Relaxed structures from a DFT study of the gas-phase reaction HfCp2Cl2 + SiF(OH)(OSiH3)2 → Hf(OSiF(OSiH3)2)Cp2Cl + HCl; second reactant: a molecular model of a silanol beside a fluoride, surface modeled: silica

They can include metastable forms and fragments. Learned potentials proposed many of the starting structures.

A free molecule (10 C, 1 Cl, 1 F, 16 H, 1 Hf, 3 O and 3 Si atoms, singlet), relaxed in ωB97X-D3(BJ):
35
pbc="F F F"
Hf -0.917 0.132 -0.031
C -0.523 2.117 1.465
H 0.22 2.006 2.252
C -0.279 2.567 0.152
H 0.685 2.871 -0.253
C -1.495 2.488 -0.576
H -1.633 2.765 -1.621
C -2.508 2.039 0.318
H -3.56 1.899 0.074
C -1.906 1.79 1.57
H -2.401 1.402 2.459
C -2.253 -1.991 -0.313
H -2.34 -2.654 0.546
C -3.113 -0.911 -0.618
H -4.003 -0.624 -0.058
C -2.624 -0.285 -1.802
H -3.072 0.569 -2.309
C -1.461 -0.978 -2.211
H -0.826 -0.722 -3.058
C -1.222 -2.023 -1.283
H -0.377 -2.71 -1.296
Cl -0.294 -1.061 1.983
O 0.886 0.102 -0.874
Si 2.404 0.408 -0.475
F 2.962 1.583 -1.393
O 2.556 0.916 1.055
Si 3.008 0.264 2.497
H 2.989 -1.217 2.439
H 2.081 0.756 3.543
H 4.384 0.724 2.816
O 3.327 -0.906 -0.716
Si 2.913 -2.473 -1.003
H 1.982 -2.965 0.043
H 4.157 -3.278 -0.991
H 2.252 -2.6 -2.329

The reactants' complex (10 C, 2 Cl, 1 F, 17 H, 1 Hf, 3 O and 3 Si atoms, singlet), relaxed in ωB97X-D3(BJ):
37
pbc="F F F"
Hf 2.007 0.348 0.606
C 1.409 0.117 -1.791
H 0.493 -0.413 -2.048
C 1.531 1.516 -1.577
H 0.719 2.238 -1.625
C 2.873 1.8 -1.25
H 3.277 2.774 -0.982
C 3.602 0.578 -1.288
H 4.662 0.463 -1.066
C 2.702 -0.454 -1.64
H 2.953 -1.506 -1.767
C 1.285 -2.027 0.63
H 0.907 -2.468 -0.291
C 0.5 -1.379 1.607
H -0.575 -1.219 1.553
C 1.362 -0.943 2.65
H 1.063 -0.375 3.531
C 2.677 -1.35 2.329
H 3.569 -1.148 2.917
C 2.642 -1.994 1.068
H 3.499 -2.423 0.548
Cl 0.114 1.77 1.227
Cl 3.691 1.553 1.826
O -1.965 1.193 -1.094
H -1.335 1.592 -0.471
Si -2.563 -0.251 -0.662
F -1.519 -1.405 -1.034
O -3.902 -0.524 -1.51
Si -4.799 0.247 -2.657
H -3.97 0.516 -3.857
H -5.926 -0.648 -3.013
H -5.325 1.525 -2.116
O -2.806 -0.391 0.925
Si -3.135 0.488 2.278
H -3.125 1.937 1.966
H -2.115 0.169 3.304
H -4.477 0.093 2.774
